Relaxed structures: Fm-3m Al(100) on Pnnm RuSb2(010)

15 cells of Al(100) on 6 of RuSb2(010), with [053] along [103]; the film is strained by −0.1% and −3.4% in the plane and +2.2% along its normal. The learned potential PET-MAD placed the film on the substrate, for up to three pairs of terminations. DFT then relaxed up to 6 Å on each side of the interface, with the rest of the substrate held and the rest of the film rigid, and the same atoms of each slab alone.

The interface (Al90Ru42Sb84), relaxed in r2SCAN+rVV10:
216
Lattice="9.6037 5.9599 0 -9.6037 5.9599 0 0 0 48" pbc="T T F"
Sb -4.803 4.1 6.919
Sb -1.602 4.1 6.919
Sb 1.599 4.1 6.919
Sb 4.801 4.1 6.919
Sb -1.602 10.06 6.919
Sb 1.599 10.06 6.919
Ru -6.401 5.875 8.058
Ru -3.2 5.875 8.058
Ru 0.001 5.875 8.058
Ru 3.203 5.875 8.058
Ru 6.404 5.875 8.058
Ru 0.001 11.835 8.058
Sb -1.598 1.877 8.834
Sb 1.603 1.877 8.834
Sb -4.799 7.837 8.834
Sb -1.598 7.837 8.834
Sb 1.603 7.837 8.834
Sb 4.804 7.837 8.834
Sb -6.404 4.862 10.362
Sb -3.203 4.862 10.362
Sb -0.002 4.862 10.362
Sb 3.2 4.862 10.362
Sb 6.401 4.862 10.362
Sb -0.002 10.822 10.362
Ru -1.604 2.97 11.276
Ru 1.597 2.97 11.276
Ru -4.805 8.929 11.276
Ru -1.604 8.929 11.276
Ru 1.598 8.929 11.276
Ru 4.799 8.929 11.276
Sb 0 1.085 12.228
Sb -6.403 7.045 12.228
Sb -3.201 7.045 12.228
Sb 0 7.045 12.228
Sb 3.201 7.045 12.228
Sb 6.403 7.045 12.228
Sb -4.802 4.065 13.68
Sb -1.601 4.065 13.68
Sb 1.601 4.065 13.68
Sb 4.802 4.065 13.68
Sb -1.601 10.025 13.68
Sb 1.601 10.025 13.68
Ru 0 0 14.628
Ru -6.403 5.96 14.628
Ru -3.201 5.96 14.628
Ru 0 5.96 14.628
Ru 3.201 5.96 14.628
Ru 6.403 5.96 14.628
Sb -1.601 1.895 15.576
Sb 1.601 1.895 15.576
Sb -4.802 7.855 15.576
Sb -1.601 7.855 15.576
Sb 1.601 7.855 15.576
Sb 4.802 7.855 15.576
Sb -6.403 4.875 17.029
Sb -3.201 4.875 17.029
Sb 0 4.875 17.029
Sb 3.201 4.875 17.029
Sb 6.403 4.875 17.029
Sb 0 10.835 17.029
Ru -4.802 2.98 17.977
Ru -1.601 2.98 17.977
Ru 1.601 2.98 17.977
Ru 4.802 2.98 17.977
Ru -1.601 8.94 17.977
Ru 1.601 8.94 17.977
Sb 0 1.085 18.925
Sb -6.403 7.045 18.925
Sb -3.201 7.045 18.925
Sb 0 7.045 18.925
Sb 3.201 7.045 18.925
Sb 6.403 7.045 18.925
Sb -4.802 4.065 20.377
Sb -1.601 4.065 20.377
Sb 1.601 4.065 20.377
Sb 4.802 4.065 20.377
Sb -1.601 10.025 20.377
Sb 1.601 10.025 20.377
Ru 0 0 21.325
Ru -6.403 5.96 21.325
Ru -3.201 5.96 21.325
Ru 0 5.96 21.325
Ru 3.201 5.96 21.325
Ru 6.403 5.96 21.325
Sb -1.601 1.895 22.273
Sb 1.601 1.895 22.273
Sb -4.802 7.855 22.273
Sb -1.601 7.855 22.273
Sb 1.601 7.855 22.273
Sb 4.802 7.855 22.273
Sb -6.403 4.875 23.725
Sb -3.201 4.875 23.725
Sb 0 4.875 23.725
Sb 3.201 4.875 23.725
Sb 6.403 4.875 23.725
Sb 0 10.835 23.725
Ru -1.606 8.932 24.645
Ru -1.593 2.974 24.652
Ru 1.612 3.011 24.709
Ru 4.784 2.974 24.66
Ru 1.608 8.916 24.72
Ru 4.783 8.938 24.687
Sb 0.022 1.095 25.593
Sb -6.425 7.043 25.644
Sb -3.228 7.044 25.569
Sb -0.029 7.035 25.644
Sb 6.41 7.059 25.586
Sb 3.232 7.03 25.682
Sb -1.658 4.133 26.937
Sb -1.573 10.093 26.929
Sb 4.84 4.153 26.961
Sb -4.867 4.072 27.066
Sb 1.616 9.974 27.144
Sb 1.608 4.323 27.152
Ru -3.349 5.972 28.001
Ru 6.532 5.965 28.002
Ru 0.011 11.876 28.013
Ru -0.331 5.963 28.089
Ru -6.437 5.978 28.161
Ru 3.536 5.959 28.206
Sb 1.513 1.989 28.807
Sb -4.843 7.953 28.778
Sb -1.72 7.966 28.797
Sb -1.581 1.964 28.853
Sb 1.622 7.606 29.018
Sb 4.901 7.969 29.082
Al -2.007 4.835 29.764
Al 5.27 5.13 29.94
Al 7.986 5.061 29.875
Al -4.714 5.07 30.063
Al 1.024 10.96 30.2
Al 2.769 5.217 30.665
Al 0.103 5.955 30.761
Al -6.646 6.707 31.06
Al 2.87 9.13 31.14
Al 1.089 3.126 31.227
Al -0.802 8.876 31.245
Al -3.065 2.952 31.253
Al -2.858 6.954 31.291
Al -4.871 8.879 31.283
Al -0.868 1.154 31.396
Al 4.792 5.037 32.907
Al 2.889 6.984 32.955
Al -0.967 10.959 33.021
Al -2.878 4.975 33.116
Al 6.674 6.947 33.118
Al -2.864 8.983 33.135
Al 1.056 0.977 33.156
Al 2.897 3.003 33.193
Al -0.933 3.099 33.179
Al -6.707 4.973 33.177
Al 1.008 5.025 33.15
Al -4.813 6.9 33.158
Al -0.899 6.94 33.163
Al 1.002 8.985 33.197
Al 4.764 8.962 33.196
Al 4.78 6.938 35.144
Al -0.957 1.001 35.165
Al -2.875 2.974 35.202
Al 0.951 2.989 35.228
Al 4.839 3.007 35.201
Al -4.766 4.991 35.2
Al -0.959 5.012 35.22
Al 2.917 4.975 35.157
Al 6.743 4.995 35.172
Al -6.7 6.977 35.235
Al -2.868 6.981 35.203
Al 1.007 6.967 35.179
Al -0.942 8.962 35.205
Al 2.897 8.956 35.239
Al 0.957 10.961 35.178
Al 0.975 1.007 37.229
Al -4.787 2.994 37.229
Al -0.945 2.994 37.229
Al 2.896 2.994 37.229
Al -6.708 4.981 37.229
Al -2.866 4.981 37.229
Al 0.975 4.981 37.229
Al 4.817 4.981 37.229
Al -4.787 6.967 37.229
Al -0.945 6.967 37.229
Al 2.896 6.967 37.229
Al 6.738 6.967 37.229
Al -2.866 8.954 37.229
Al 0.975 8.954 37.229
Al -0.945 10.941 37.229
Al -0.945 1.007 39.274
Al -2.865 2.994 39.274
Al 0.976 2.994 39.274
Al 4.818 2.994 39.274
Al -4.786 4.98 39.274
Al -0.945 4.98 39.274
Al 2.897 4.98 39.274
Al 6.738 4.98 39.274
Al -6.707 6.967 39.274
Al -2.865 6.967 39.274
Al 0.976 6.967 39.274
Al 4.818 6.967 39.274
Al -0.945 8.953 39.274
Al 2.897 8.953 39.274
Al 0.976 10.94 39.274
Al 0.977 1.006 41.332
Al -4.785 2.993 41.332
Al -0.944 2.993 41.332
Al 2.898 2.993 41.332
Al -6.706 4.979 41.332
Al -2.864 4.979 41.332
Al 0.977 4.979 41.332
Al 4.819 4.979 41.332
Al -4.785 6.966 41.332
Al -0.944 6.966 41.332
Al 2.898 6.966 41.332
Al 6.739 6.966 41.332
Al -2.864 8.953 41.332
Al 0.977 8.953 41.332
Al -0.944 10.939 41.332

The strained slab of Fm-3m Al(100) alone (Al90), relaxed in r2SCAN+rVV10:
90
Lattice="9.6037 5.9599 0 -9.6037 5.9599 0 0 0 24" pbc="T T F"
Al -0.978 0.895 6.829
Al -2.898 2.882 6.829
Al 0.943 2.882 6.829
Al -4.819 4.869 6.829
Al -0.978 4.869 6.829
Al 2.864 4.869 6.829
Al 6.705 4.869 6.829
Al -6.74 6.855 6.829
Al -2.898 6.855 6.829
Al 0.943 6.855 6.829
Al 4.785 6.855 6.829
Al -4.819 8.842 6.829
Al -0.978 8.842 6.829
Al 2.864 8.842 6.829
Al 0.943 10.829 6.829
Al 0.943 0.895 8.907
Al -0.978 2.882 8.907
Al 2.864 2.882 8.907
Al -6.74 4.868 8.907
Al -2.899 4.868 8.907
Al 0.943 4.868 8.907
Al 4.784 4.868 8.907
Al -4.819 6.855 8.907
Al -0.978 6.855 8.907
Al 2.864 6.855 8.907
Al 6.705 6.855 8.907
Al -2.899 8.842 8.907
Al 0.943 8.842 8.907
Al 4.784 8.842 8.907
Al -0.978 10.828 8.907
Al -0.978 0.895 10.993
Al -2.898 2.882 10.993
Al 0.943 2.882 10.993
Al -4.819 4.868 10.993
Al -0.978 4.868 10.993
Al 2.864 4.868 10.993
Al 6.705 4.868 10.993
Al -6.74 6.855 10.993
Al -2.899 6.855 10.993
Al 0.943 6.855 10.993
Al 4.784 6.855 10.993
Al -4.819 8.842 10.993
Al -0.978 8.842 10.993
Al 2.864 8.842 10.993
Al 0.943 10.828 10.993
Al 0.943 0.895 13.02
Al -0.978 2.882 13.02
Al 2.863 2.882 13.02
Al -6.74 4.868 13.02
Al -2.899 4.868 13.02
Al 0.943 4.868 13.02
Al 4.784 4.868 13.02
Al -4.82 6.855 13.02
Al -0.978 6.855 13.02
Al 2.863 6.855 13.02
Al 6.705 6.855 13.02
Al -2.899 8.841 13.02
Al 0.943 8.841 13.02
Al 4.784 8.841 13.02
Al -0.978 10.828 13.02
Al -0.978 0.894 15.065
Al -2.898 2.881 15.065
Al 0.943 2.881 15.065
Al -4.819 4.868 15.065
Al -0.978 4.868 15.065
Al 2.864 4.868 15.065
Al 6.706 4.868 15.065
Al -6.74 6.854 15.065
Al -2.898 6.854 15.065
Al 0.943 6.854 15.065
Al 4.785 6.854 15.065
Al -4.819 8.841 15.065
Al -0.978 8.841 15.065
Al 2.864 8.841 15.065
Al 0.943 10.828 15.065
Al 0.944 0.894 17.123
Al -0.977 2.88 17.123
Al 2.865 2.88 17.123
Al -6.739 4.867 17.123
Al -2.897 4.867 17.123
Al 0.944 4.867 17.123
Al 4.786 4.867 17.123
Al -4.818 6.854 17.123
Al -0.977 6.854 17.123
Al 2.865 6.854 17.123
Al 6.706 6.854 17.123
Al -2.897 8.84 17.123
Al 0.944 8.84 17.123
Al 4.786 8.84 17.123
Al -0.977 10.827 17.123
